Relaxed point defects in NaNdTi2O6 (Pmc21)

Each is one defect in a periodic cell, named by the atoms that it adds and removes. Nearby atoms may have rearranged, and its site needn't be the most stable one. Unless it was free, the lattice is the bulk crystal's, which may come from another functional.

One interstitial Ti atom (Na8Nd8O48Ti17, charge +4), loosely relaxed in r2SCAN:
81
Lattice="0 10.8239 0 0 0 -10.9036 -7.7443 5.412 -5.4518" pbc="T T T"
O -7.732 10.032 -16.015
O -7.737 15.214 -15.983
Na -7.739 6.769 -15.701
O -5.538 5.628 -14.584
O -5.585 10.99 -14.596
Ti -7.727 9.942 -14.225
O -6.03 13.751 -14.23
O -6.347 8.626 -14.109
Nd -3.914 4.069 -13.307
Nd -3.924 9.532 -13.223
O -7.738 11.55 -13.172
O -3.929 7.182 -13.13
Ti -5.857 12.253 -13.132
O -7.734 6.453 -13.001
Ti -5.865 6.676 -13.049
O -3.936 12.508 -13.038
Na -7.737 8.58 -12.199
O -2.367 5.287 -11.877
O -2.318 10.7 -11.854
O -5.409 5.283 -11.843
O -5.473 10.7 -11.787
O -1.77 2.486 -11.469
O -1.845 7.947 -11.541
O -5.997 13.372 -11.517
O -5.848 7.913 -11.43
Ti -2.019 4.042 -10.55
Nd -3.858 6.798 -10.52
Na 0 7.003 -10.501
Nd -3.889 12.107 -10.525
Ti -1.822 9.481 -10.44
Ti -5.942 14.851 -10.351
O -7.736 15.288 -10.418
Ti -5.865 9.476 -10.336
O -7.736 9.732 -10.31
O -3.823 3.667 -10.225
Na -7.733 6.745 -10.154
O -3.83 9.187 -10.24
O -5.418 5.56 -9.119
O -2.149 5.577 -9.145
O -5.455 10.986 -9.089
O -2.181 11.036 -9.134
O -1.705 8.333 -8.788
O -5.979 13.754 -8.791
O -1.367 3.218 -8.663
O -5.884 8.32 -8.72
Nd -3.813 9.481 -7.858
Nd -3.806 4.123 -7.77
O -7.739 6.418 -7.737
Ti -5.908 6.756 -7.687
Ti -1.873 6.842 -7.68
Ti -5.911 12.229 -7.7
O -3.784 12.6 -7.681
O -3.796 7.095 -7.582
Na 0 9.49 -7.564
O -7.738 11.877 -7.649
Ti -1.878 12.094 -7.598
Na -7.742 14.872 -7.583
O -5.416 5.288 -6.401
O -5.358 10.701 -6.429
O -2.319 10.695 -6.395
O -2.257 5.287 -6.334
O -1.723 7.967 -6.078
O -5.882 13.352 -6.081
O -1.874 2.496 -5.976
O -5.96 7.896 -6.018
Nd -3.837 6.693 -5.071
Ti -5.711 9.452 -5.109
Nd -3.866 12.214 -5.067
Ti -5.911 14.887 -4.988
Ti -1.868 4.062 -4.886
Na 0 6.685 -4.94
Ti -1.788 9.442 -4.901
O -3.901 3.775 -4.788
O -3.906 9.082 -4.779
O -2.309 10.966 -3.669
O -2.267 5.565 -3.637
O -1.845 2.905 -3.268
O -1.749 8.335 -3.349
Ti -1.827 1.346 -2.234
Na 0 4.078 -2.242
Ti -1.842 6.821 -2.248

One interstitial Ti atom (Na8Nd8O48Ti17, charge +3, atomic moments summing to 0.9 μB), loosely relaxed in r2SCAN:
81
Lattice="0 10.8239 0 0 0 -10.9036 -7.7443 5.412 -5.4518" pbc="T T T"
O -7.739 15.211 -15.982
Na -7.739 6.763 -15.703
O -5.53 5.628 -14.591
O -5.605 10.992 -14.585
Ti -7.709 9.962 -14.228
O -6.035 13.755 -14.224
O -6.303 8.55 -14.103
Nd -3.919 4.077 -13.29
Nd -3.925 9.532 -13.247
Ti -5.869 6.708 -13.077
O -3.929 7.187 -13.123
O -7.734 11.6 -13.146
Ti -5.87 12.258 -13.126
O -7.734 6.448 -13.005
O -3.931 12.515 -13.036
Na -7.736 8.609 -12.213
O -2.371 5.296 -11.886
O -2.326 10.689 -11.854
O -5.422 5.29 -11.845
O -5.464 10.69 -11.788
O -1.775 2.465 -11.47
O -1.839 7.94 -11.534
O -5.993 13.37 -11.506
O -5.866 7.906 -11.409
O -0.006 4.56 -10.659
Ti -1.962 4.04 -10.544
Nd -3.863 6.787 -10.532
Na 0 6.98 -10.527
Nd -3.893 12.124 -10.534
Ti -1.83 9.476 -10.435
Na -7.741 12.115 -10.371
Ti -5.936 14.862 -10.353
O -7.74 15.276 -10.408
Ti -5.86 9.471 -10.333
O -7.736 9.747 -10.313
O -3.819 3.689 -10.236
Na -7.737 6.738 -10.157
O -3.834 9.168 -10.218
O -5.419 5.568 -9.12
O -2.114 5.57 -9.147
O -5.449 10.989 -9.09
O -2.19 11.036 -9.14
O -1.695 8.336 -8.778
O -5.963 13.76 -8.786
O -1.379 3.156 -8.674
O -5.905 8.333 -8.701
Nd -3.802 4.128 -7.786
Nd -3.816 9.483 -7.825
O -7.741 6.407 -7.735
Ti -5.908 6.768 -7.673
Ti -1.86 6.84 -7.678
Na -7.744 9.497 -7.678
O -7.74 11.886 -7.661
Ti -5.901 12.219 -7.693
O -3.785 12.607 -7.677
O -3.8 7.093 -7.592
Ti -1.868 12.124 -7.626
Na -7.74 14.866 -7.59
Na 0.001 9.494 -7.534
O -5.408 5.276 -6.402
O -5.362 10.722 -6.429
O -2.301 10.705 -6.402
O -2.262 5.282 -6.338
O -1.727 7.962 -6.072
O -5.889 13.351 -6.074
O -1.86 2.496 -5.968
O -5.957 7.868 -6.013
Nd -3.836 6.716 -5.084
Ti -5.797 9.451 -5.076
Nd -3.859 12.194 -5.086
Ti -5.907 14.887 -4.987
Ti -1.871 4.06 -4.885
Ti -1.812 9.447 -4.908
O -3.898 3.756 -4.775
O -3.903 9.104 -4.801
O -2.311 10.976 -3.67
O -2.274 5.572 -3.643
O -1.829 2.916 -3.256
O -1.763 8.343 -3.343
Ti -1.825 1.35 -2.227
Ti -1.848 6.816 -2.245

O in place of one Na atom (Na7Nd8O49Ti16, charge +1), loosely relaxed in r2SCAN:
80
Lattice="0 10.8239 0 0 0 -10.9036 -7.7443 5.412 -5.4518" pbc="T T T"
O -7.739 9.988 -15.891
Na -7.703 12.344 -15.728
O -5.461 5.54 -14.545
O -5.399 10.986 -14.522
O -5.997 8.336 -14.227
O -5.913 13.705 -14.237
Nd -3.904 4.102 -13.3
Ti -5.956 6.783 -13.164
Nd -3.91 9.476 -13.239
O -7.728 11.834 -13.121
Ti -5.908 12.178 -13.101
O -3.879 7.117 -13.036
Na -7.739 9.445 -13
Na -7.7 14.804 -13.047
O -3.794 12.595 -12.888
O -2.31 5.256 -11.862
O -5.426 5.281 -11.812
O -5.441 10.707 -11.813
O -2.292 10.674 -11.822
O -5.967 7.948 -11.535
O -1.834 7.883 -11.465
O -5.963 13.357 -11.489
O -1.595 2.469 -11.371
Nd -3.939 6.78 -10.535
Nd -3.877 12.151 -10.466
Ti -1.842 4.283 -10.396
Na -7.722 6.787 -10.356
Ti -5.92 9.451 -10.402
Ti -1.876 9.468 -10.39
O -0.023 9.681 -10.393
Ti -5.904 14.868 -10.399
O -3.896 9.111 -10.27
Na -7.711 12.175 -10.292
O -0.809 1.952 -10.224
O -3.797 3.685 -10.233
O -1.466 2.625 -9.116
O -5.448 5.555 -9.089
O -5.478 10.965 -9.088
O -2.274 5.485 -9.05
O -2.355 10.865 -9.034
O -5.967 8.289 -8.813
O -5.968 13.735 -8.78
O -1.789 8.274 -8.747
Nd -3.952 9.445 -7.781
Nd -3.963 4.128 -7.732
Ti -5.971 6.776 -7.664
Ti -5.922 12.204 -7.672
O -0.004 0.909 -7.554
Ti -1.846 6.832 -7.607
Na -7.729 9.48 -7.638
Ti -1.85 12.014 -7.586
O -3.799 12.598 -7.634
O -3.847 7.091 -7.539
Na -7.716 14.875 -7.531
O -5.5 5.311 -6.363
O -2.297 5.28 -6.361
O -5.413 10.748 -6.359
O -2.34 10.669 -6.351
O -1.756 2.57 -6.163
O -5.915 8.041 -6.142
O -5.912 13.387 -6.084
O -1.745 7.905 -5.996
Nd -3.91 6.738 -5.069
Nd -3.919 12.183 -5.096
Ti -1.854 4.056 -4.96
O -0.005 4.413 -4.96
O -0.01 9.839 -4.966
Ti -5.94 9.444 -4.945
Ti -1.832 9.417 -4.892
Ti -5.952 14.899 -4.925
O -3.854 3.73 -4.849
O -3.864 9.088 -4.791
O -2.272 5.59 -3.657
O -2.327 10.988 -3.665
O -1.785 2.917 -3.28
O -1.742 8.383 -3.262
O -0.016 0.98 -2.315
Ti -1.873 1.309 -2.283
O -0.005 6.442 -2.219
Ti -1.856 6.824 -2.224

O in place of one Na atom (Na7Nd8O49Ti16, charge +3), loosely relaxed in r2SCAN:
80
Lattice="0 10.8239 0 0 0 -10.9036 -7.7443 5.412 -5.4518" pbc="T T T"
O -7.732 9.986 -15.868
Na -7.716 12.356 -15.742
O -5.477 5.509 -14.519
O -5.399 10.958 -14.507
O -5.989 8.303 -14.252
O -5.875 13.658 -14.293
Nd -3.916 4.086 -13.27
Nd -3.913 9.476 -13.218
Ti -5.956 6.78 -13.148
O -7.735 11.872 -13.123
Ti -5.917 12.184 -13.091
Na -7.719 14.79 -13.07
O -7.74 6.318 -12.976
O -3.879 7.109 -13.041
Na -7.701 9.475 -12.985
O -3.779 12.576 -12.865
O -2.314 5.279 -11.855
O -5.398 5.298 -11.771
O -5.484 10.723 -11.799
O -2.271 10.708 -11.812
O -5.949 7.966 -11.556
O -1.86 7.904 -11.478
O -5.944 13.405 -11.541
O -1.447 2.503 -11.409
Nd -3.95 6.825 -10.496
Ti -1.873 4.332 -10.389
Na -7.735 6.818 -10.368
Ti -5.938 9.456 -10.385
Ti -1.879 9.472 -10.384
O -0.022 9.657 -10.372
Nd -3.937 12.112 -10.435
Ti -5.969 14.902 -10.385
O -0.867 1.873 -10.29
O -3.897 9.171 -10.298
Na -7.723 12.176 -10.305
O -3.679 3.622 -10.229
O -1.331 2.598 -9.208
O -5.42 5.504 -9.07
O -5.509 10.927 -9.062
O -2.277 5.491 -9.026
O -2.329 10.878 -9.033
O -5.928 8.24 -8.854
O -1.842 8.27 -8.761
O -5.939 13.685 -8.844
Nd -3.943 9.451 -7.777
Nd -3.959 4.1 -7.704
Na -7.717 9.484 -7.663
Ti -5.942 12.198 -7.661
O -3.778 12.571 -7.666
Ti -5.967 6.76 -7.646
Ti -1.854 6.837 -7.594
O -3.865 7.088 -7.518
Ti -1.846 11.993 -7.547
Na -7.723 14.851 -7.539
O -5.507 5.321 -6.346
O -2.298 5.304 -6.346
O -2.343 10.681 -6.334
O -5.418 10.762 -6.342
O -1.783 2.609 -6.215
O -5.946 8.043 -6.15
O -5.885 13.417 -6.137
O -1.75 7.925 -6.007
Nd -3.932 12.196 -5.064
Nd -3.925 6.741 -5.035
O -3.855 3.75 -4.858
Ti -1.872 4.074 -4.947
O -0.016 4.392 -4.938
Ti -1.865 9.403 -4.88
Ti -5.95 9.473 -4.92
O -0.017 9.859 -4.948
Ti -5.952 14.92 -4.916
O -3.856 9.093 -4.807
O -2.348 10.975 -3.664
O -2.273 5.581 -3.646
O -1.805 2.906 -3.291
O -1.749 8.378 -3.272
O -0.006 0.966 -2.353
Ti -1.875 12.109 -2.309
O -0.011 6.458 -2.197
Ti -1.87 6.829 -2.225

O in place of one Na atom (Na7Nd8O49Ti16, charge -1), loosely relaxed in r2SCAN:
80
Lattice="0 10.8239 0 0 0 -10.9036 -7.7443 5.412 -5.4518" pbc="T T T"
O -5.449 11.005 -14.555
O -5.35 5.566 -14.514
O -5.974 8.379 -14.191
O -6.046 13.778 -14.222
Nd -3.873 9.509 -13.251
Nd -3.846 4.112 -13.237
Ti -5.922 6.813 -13.167
O -7.742 11.82 -13.131
Ti -5.914 12.218 -13.149
O -7.744 6.426 -13.049
O -3.898 7.146 -13.023
O -3.899 12.573 -13.019
O -5.458 5.285 -11.814
O -2.315 5.275 -11.817
O -5.443 10.702 -11.824
O -2.325 10.719 -11.806
O -1.834 2.563 -11.518
O -1.941 7.881 -11.458
O -5.959 7.952 -11.484
O -5.995 13.35 -11.478
Nd -3.903 6.761 -10.541
Nd -3.901 12.172 -10.532
Ti -1.819 4.034 -10.397
O 0.001 4.473 -10.449
Na -0.008 6.839 -10.377
Ti -5.909 9.478 -10.391
Ti -1.858 9.513 -10.364
O -7.742 9.855 -10.41
Ti -5.895 14.876 -10.403
O -7.742 15.262 -10.37
O -3.886 3.714 -10.243
O -3.85 9.147 -10.238
O -0.002 10.416 -10.028
O -5.457 5.574 -9.066
O -2.285 5.594 -9.107
O -5.477 10.997 -9.09
O -2.383 10.984 -9.065
O -5.957 8.343 -8.764
O -1.693 8.369 -8.767
O -1.775 2.968 -8.735
O -5.973 13.752 -8.742
Nd -3.875 4.103 -7.801
Nd -3.899 9.528 -7.784
Ti -1.834 1.404 -7.713
O -7.742 6.474 -7.741
Ti -1.843 6.811 -7.695
Na -0.011 4.059 -7.569
Ti -5.919 6.814 -7.647
O -3.828 7.163 -7.563
O -7.741 11.879 -7.587
Ti -5.892 12.245 -7.62
O -3.839 12.556 -7.565
Na -0.004 9.497 -7.534
O -5.419 5.311 -6.352
O -2.294 5.29 -6.372
O -5.425 10.692 -6.362
O -2.288 10.699 -6.359
O -5.896 7.984 -6.072
O -1.776 2.539 -6.029
O -1.742 7.938 -6.024
O -5.804 13.304 -6.013
O -7.742 14.762 -5.61
Nd -3.848 6.76 -5.075
Nd -3.85 12.165 -5.083
Ti -1.852 9.467 -4.951
Na -0.001 1.377 -4.917
Ti -1.839 4.063 -4.938
Ti -5.931 9.444 -4.944
Ti -5.885 14.923 -4.918
O -3.884 3.736 -4.791
Na -0.005 6.796 -4.837
O -3.85 9.125 -4.788
O -2.263 5.584 -3.638
O -2.28 10.984 -3.615
O -1.783 2.93 -3.313
O -1.763 8.338 -3.293
Na -0.003 9.59 -2.423
Ti -1.833 1.403 -2.19
Ti -1.846 6.835 -2.169
Na -0.009 4.085 -2.142

O in place of one Na atom (Na7Nd8O49Ti16, charge -3), loosely relaxed in r2SCAN:
80
Lattice="0 10.8239 0 0 0 -10.9036 -7.7443 5.412 -5.4518" pbc="T T T"
O -7.743 15.032 -16.064
O -7.744 9.908 -15.94
O -5.392 5.487 -14.601
O -5.436 11.016 -14.589
O -5.998 8.41 -14.213
O -6.04 13.758 -14.202
Nd -3.865 4.128 -13.295
Ti -6.259 6.735 -13.269
Nd -3.926 9.417 -13.275
O -3.826 7.058 -13.165
Ti -5.888 12.208 -13.17
O -7.743 11.81 -13.132
O -3.884 12.6 -12.994
Na -7.739 14.805 -12.93
O -7.74 6.718 -12.11
O -5.504 5.229 -11.904
O -2.306 5.262 -11.862
O -5.408 10.715 -11.852
O -2.342 10.672 -11.864
O -5.721 8.028 -11.623
O -1.798 2.549 -11.548
O -1.878 7.897 -11.507
O -6.02 13.328 -11.463
Nd -3.913 6.723 -10.667
Ti -5.883 9.423 -10.462
Nd -3.877 12.154 -10.526
Ti -1.804 4.008 -10.411
Na -0.004 6.853 -10.387
Ti -1.83 9.49 -10.407
Ti -5.908 14.873 -10.417
O -3.88 3.7 -10.276
O -3.87 9.084 -10.216
Na -7.738 6.867 -10.001
O -2.359 10.903 -9.157
O -5.532 10.977 -9.169
O -5.424 5.591 -9.125
O -2.302 5.602 -9.136
O -0.001 0.927 -8.92
O -1.752 2.991 -8.772
O -6.036 8.299 -8.802
O -1.699 8.346 -8.755
O -5.996 13.781 -8.744
Ti -1.483 1.323 -7.814
Nd -3.813 4.005 -7.822
Nd -3.88 9.548 -7.846
O -7.743 6.385 -7.717
Ti -5.893 6.783 -7.667
Ti -1.858 6.801 -7.716
O -7.742 11.84 -7.669
Ti -5.886 12.214 -7.703
O -3.911 12.466 -7.71
Na -0.013 4.086 -7.559
O -3.855 7.194 -7.543
O -2.237 10.646 -6.453
O -5.401 5.257 -6.412
O -2.336 5.31 -6.396
O -5.441 10.67 -6.414
O -2.013 2.621 -6.185
O -5.943 7.95 -6.081
O -1.721 7.918 -6.018
O -5.868 13.299 -6.046
Nd -3.834 12.125 -5.215
O -0.002 4.311 -5.121
Nd -3.871 6.738 -5.072
Ti -1.87 4.011 -5.009
Ti -5.94 9.413 -4.958
Ti -1.83 9.464 -4.968
Ti -5.9 14.893 -4.959
Na -0.004 6.695 -4.888
O 0 9.842 -4.909
O -3.877 3.675 -4.774
O -3.865 9.111 -4.823
O -2.208 5.555 -3.711
O -2.315 10.994 -3.672
O -1.713 2.873 -3.368
O -1.745 8.359 -3.306
Ti -1.858 6.807 -2.251
Ti -1.846 1.368 -2.212
Na -0.006 4.072 -2.119
Na -0.001 9.463 -2.147

O in place of one Na atom (Na7Nd8O49Ti16, charge +2, atomic moments summing to 0.9 μB), loosely relaxed in r2SCAN:
80
Lattice="0 10.8239 0 0 0 -10.9036 -7.7443 5.412 -5.4518" pbc="T T T"
O -7.735 9.989 -15.871
Na -7.703 12.352 -15.738
O -5.468 5.517 -14.533
O -5.396 10.969 -14.512
O -6.002 8.307 -14.254
O -5.89 13.671 -14.281
Nd -3.914 4.082 -13.275
Ti -5.962 6.775 -13.156
Nd -3.927 9.486 -13.213
O -7.737 11.867 -13.134
Ti -5.925 12.184 -13.097
Na -7.707 14.787 -13.066
O -3.879 7.128 -13.042
Na -7.689 9.488 -12.949
O -3.773 12.585 -12.859
O -2.313 5.274 -11.861
O -5.398 5.289 -11.781
O -5.488 10.718 -11.81
O -2.272 10.71 -11.814
O -5.966 7.961 -11.56
O -1.848 7.894 -11.461
O -5.947 13.393 -11.528
O -1.386 2.49 -11.38
Nd -3.967 6.829 -10.513
Ti -1.877 4.35 -10.378
Na -7.731 6.815 -10.363
Ti -5.947 9.445 -10.397
Ti -1.875 9.469 -10.391
O -0.02 9.675 -10.377
Nd -3.956 12.098 -10.438
Ti -5.973 14.897 -10.391
O -0.867 1.881 -10.263
O -3.899 9.174 -10.293
Na -7.714 12.169 -10.295
O -3.649 3.596 -10.217
O -1.294 2.601 -9.187
O -5.412 5.506 -9.082
O -5.524 10.93 -9.069
O -2.289 5.512 -9.035
O -2.334 10.884 -9.041
O -5.94 8.24 -8.857
O -5.944 13.697 -8.834
O -1.823 8.295 -8.74
Nd -3.969 9.441 -7.777
Nd -3.966 4.107 -7.707
Ti -5.975 6.764 -7.652
Na -7.709 9.494 -7.681
Ti -5.949 12.204 -7.663
O -3.773 12.58 -7.664
Ti -1.867 6.846 -7.599
O 0 0.893 -7.531
O -3.856 7.094 -7.52
Ti -1.859 11.971 -7.534
Na -7.717 14.853 -7.511
O -5.504 5.322 -6.355
O -2.295 5.291 -6.357
O -5.415 10.763 -6.354
O -2.35 10.66 -6.339
O -1.758 2.578 -6.187
O -5.952 8.051 -6.159
O -5.897 13.416 -6.128
O -1.731 7.901 -5.985
Nd -3.929 6.74 -5.056
Nd -3.95 12.201 -5.082
Ti -1.874 4.063 -4.959
O -0.019 9.857 -4.965
O -3.85 3.748 -4.85
O -0.017 4.399 -4.944
Ti -1.874 9.385 -4.882
Ti -5.953 9.462 -4.939
Ti -5.957 14.911 -4.924
O -3.853 9.087 -4.793
O -2.271 5.593 -3.656
O -2.345 10.987 -3.681
O -1.787 2.92 -3.269
O -1.738 8.399 -3.252
O -0.008 0.956 -2.356
Ti -1.881 12.109 -2.32
O -0.018 6.463 -2.202
Ti -1.885 6.835 -2.228

O in place of one Na atom (Na7Nd8O49Ti16, charge -2, atomic moments summing to 0.9 μB), loosely relaxed in r2SCAN:
80
Lattice="0 10.8239 0 0 0 -10.9036 -7.7443 5.412 -5.4518" pbc="T T T"
O -7.742 15.123 -16.048
O -7.742 9.88 -15.924
O -5.384 5.531 -14.615
O -5.455 10.971 -14.574
O -5.976 8.317 -14.265
O -6.014 13.739 -14.235
O -7.739 5.861 -13.811
Nd -3.866 4.116 -13.285
Nd -3.915 9.432 -13.273
Ti -6.068 6.742 -13.206
Ti -5.893 12.193 -13.17
O -3.838 7.058 -13.139
O -7.74 11.821 -13.125
O -3.884 12.587 -13.022
Na -7.742 14.63 -12.877
O -5.482 5.291 -11.88
O -2.289 5.272 -11.857
O -2.338 10.683 -11.873
O -5.411 10.724 -11.847
O -1.803 2.549 -11.57
O -5.662 8.028 -11.611
O -1.854 7.923 -11.524
O -6.015 13.361 -11.493
Nd -3.868 6.746 -10.608
Nd -3.878 12.163 -10.542
Ti -1.81 4.004 -10.431
Na -0.007 6.835 -10.398
Ti -5.877 9.431 -10.444
Ti -1.823 9.504 -10.405
Ti -5.908 14.882 -10.409
O -7.743 15.292 -10.398
O -3.878 3.709 -10.295
O -3.852 9.117 -10.211
O -2.366 10.945 -9.163
O -5.528 10.981 -9.161
O -5.413 5.584 -9.13
O -2.277 5.559 -9.125
O -1.766 2.904 -8.813
O -6.016 8.302 -8.822
O -1.716 8.326 -8.787
O -5.99 13.776 -8.767
Nd -3.829 4.021 -7.825
O -7.743 6.387 -7.761
Nd -3.881 9.534 -7.841
Ti -1.673 1.337 -7.749
Ti -5.911 6.774 -7.685
Ti -1.862 6.791 -7.719
O -7.743 11.843 -7.676
Ti -5.896 12.216 -7.706
O -3.899 12.471 -7.687
Na -0.004 4.035 -7.601
O -3.841 7.177 -7.574
O -0.002 1.704 -6.855
O -5.404 5.27 -6.425
O -2.329 5.311 -6.396
O -5.452 10.682 -6.406
O -2.261 10.701 -6.427
O -2.073 2.609 -6.152
O -5.929 7.958 -6.12
O -5.893 13.328 -6.066
O -1.721 7.947 -6.044
Nd -3.881 12.151 -5.157
O 0 4.295 -5.119
Nd -3.872 6.75 -5.094
Ti -1.875 4.026 -4.992
Ti -5.935 9.409 -4.981
Ti -1.836 9.471 -4.96
Ti -5.909 14.906 -4.955
Na -0.002 6.687 -4.926
O -3.89 3.714 -4.771
O -3.859 9.12 -4.842
Na -0.018 1.424 -4.666
O -2.212 5.564 -3.71
O -2.322 10.992 -3.679
O -1.734 2.888 -3.372
O -1.752 8.358 -3.323
Ti -1.851 6.807 -2.254
Ti -1.847 1.368 -2.229
Na -0.008 4.064 -2.164
Na -0.007 9.457 -2.132

O in place of one Nd atom (Na8Nd7O49Ti16, charge +1, atomic moments summing to 1.7 μB), loosely relaxed in r2SCAN:
80
Lattice="0 10.8239 0 0 0 -10.9036 -7.7443 5.412 -5.4518" pbc="T T T"
O -7.695 15.246 -15.899
O -7.741 9.854 -15.842
O -5.424 11.008 -14.572
O -5.94 8.379 -14.184
O -5.993 13.858 -14.073
Nd -3.807 9.501 -13.287
Nd -3.759 4.016 -13.216
O -7.679 6.403 -13.232
O -7.726 11.855 -13.16
Ti -5.917 12.132 -13.073
Ti -5.873 6.937 -12.963
O -3.858 12.521 -12.998
O -3.887 7.144 -12.909
O -5.432 5.241 -11.902
O -5.443 10.655 -11.862
O -2.272 5.301 -11.811
O -2.274 10.698 -11.827
O -1.765 2.558 -11.558
O -1.752 7.958 -11.546
O -6.049 7.892 -11.427
O -5.96 13.282 -11.425
Nd -3.816 6.748 -10.471
Nd -3.807 12.149 -10.541
Ti -1.824 4.057 -10.398
Ti -1.816 9.419 -10.403
Ti -5.923 9.541 -10.372
O -7.739 9.862 -10.427
Ti -5.856 14.853 -10.402
O -7.696 15.257 -10.412
Na -0.054 1.356 -10.344
O -3.86 3.708 -10.293
Na -0.145 6.72 -10.302
O -3.886 9.113 -10.278
O -2.25 5.532 -9.119
O -5.437 10.982 -9.128
O -2.264 10.962 -9.101
O -5.436 5.535 -9.042
O -1.786 2.888 -8.806
O -1.748 8.293 -8.829
O -6.043 8.371 -8.779
O -5.94 13.757 -8.706
Nd -3.784 4.053 -7.836
Nd -3.812 9.517 -7.789
Ti -1.779 1.36 -7.669
O -7.685 6.362 -7.653
Ti -5.86 6.92 -7.725
O -3.873 7.153 -7.73
O -7.737 11.86 -7.702
Ti -5.903 12.18 -7.686
Na -0.072 4.098 -7.598
Ti -1.912 6.798 -7.603
Na -0.054 9.443 -7.511
O -3.862 12.538 -7.535
O -2.2 5.224 -6.458
O -5.409 10.677 -6.374
O -2.235 10.692 -6.381
O -1.675 8.012 -6.153
O -1.749 2.529 -6.085
O -5.308 5.433 -6.104
O -6.079 8.021 -6.124
O -6.016 13.247 -5.977
Nd -3.78 12.128 -5.093
Ti -1.879 4.114 -4.98
O -4.8 6.193 -5.043
Ti -5.94 9.435 -4.952
Na -0.079 6.788 -4.858
O -3.853 9.196 -4.897
Ti -1.75 9.413 -4.949
Na -0.069 1.394 -4.799
O -3.905 3.638 -4.798
Ti -5.962 14.604 -4.822
O -5.362 5.672 -3.917
O -2.259 10.925 -3.666
O -2.214 5.449 -3.584
O -1.737 2.815 -3.383
O -1.773 8.305 -3.368
Ti -1.886 6.753 -2.286
Ti -1.775 1.348 -2.232
Na -0.069 4.081 -2.152
Na -0.051 9.41 -2.156

O in place of one Nd atom (Na8Nd7O49Ti16, charge -1), loosely relaxed in r2SCAN:
80
Lattice="0 10.8239 0 0 0 -10.9036 -7.7443 5.412 -5.4518" pbc="T T T"
O -7.667 9.688 -15.968
O -7.734 15.198 -15.859
O -5.484 11.057 -14.596
O -5.933 13.906 -14.143
O -5.971 8.506 -14.01
Nd -3.831 4.114 -13.348
O -7.706 6.414 -13.195
Nd -3.8 9.499 -13.239
O -7.714 11.903 -13.189
Ti -5.911 12.31 -13.122
Ti -5.912 6.94 -13.007
O -3.883 12.567 -12.992
O -3.886 7.116 -12.924
O -5.461 5.208 -11.944
O -2.248 5.244 -11.865
O -5.45 10.639 -11.822
O -2.3 10.687 -11.815
O -1.785 2.478 -11.474
O -1.769 7.921 -11.522
O -6.016 7.828 -11.35
O -5.999 13.274 -11.44
Nd -3.8 6.704 -10.524
Nd -3.857 12.164 -10.544
Ti -1.799 4.026 -10.419
Ti -1.814 9.412 -10.406
Ti -5.878 9.491 -10.35
O -7.716 9.812 -10.353
Ti -5.925 14.878 -10.443
O -7.736 15.22 -10.409
Na -0.081 1.311 -10.262
O -3.861 3.72 -10.277
Na -0.079 6.71 -10.3
O -3.888 9.062 -10.264
O -2.174 5.539 -9.175
O -5.498 5.592 -9.196
O -5.402 10.962 -9.099
O -2.287 10.971 -9.103
O -1.748 2.901 -8.771
O -1.783 8.302 -8.802
O -5.938 13.726 -8.746
O -5.951 8.362 -8.563
Nd -3.808 4.092 -7.853
Nd -3.814 9.436 -7.818
Ti -1.814 1.37 -7.664
Ti -5.812 6.7 -7.686
O -3.847 7.005 -7.698
O -7.733 11.849 -7.731
Ti -5.904 12.197 -7.678
Na -7.731 14.922 -7.667
O -7.709 6.501 -7.627
Ti -1.876 6.779 -7.613
Na -0.064 9.473 -7.58
Na -0.06 4.148 -7.54
O -3.855 12.56 -7.507
O -5.636 4.991 -6.626
O -2.092 5.166 -6.511
O -5.442 10.566 -6.41
O -2.253 10.683 -6.399
O -1.716 7.983 -6.137
O -1.726 2.482 -6.023
O -6.003 13.166 -5.949
O -5.771 7.543 -5.666
Nd -3.794 12.12 -5.106
Ti -5.884 14.8 -5.095
Ti -1.86 4.098 -4.993
Ti -1.896 9.38 -4.954
O -3.885 3.7 -4.892
O -4.799 6.775 -4.864
Na -0.073 6.779 -4.858
Na -0.054 1.35 -4.762
O -3.84 9.313 -4.777
Ti -5.803 9.53 -4.833
O -5.53 5.878 -3.99
O -2.221 5.524 -3.656
O -2.206 10.997 -3.634
O -1.799 2.905 -3.321
O -1.747 8.346 -3.311
Ti -1.871 6.765 -2.307
Ti -1.812 1.394 -2.22
Na -0.049 4.106 -2.213
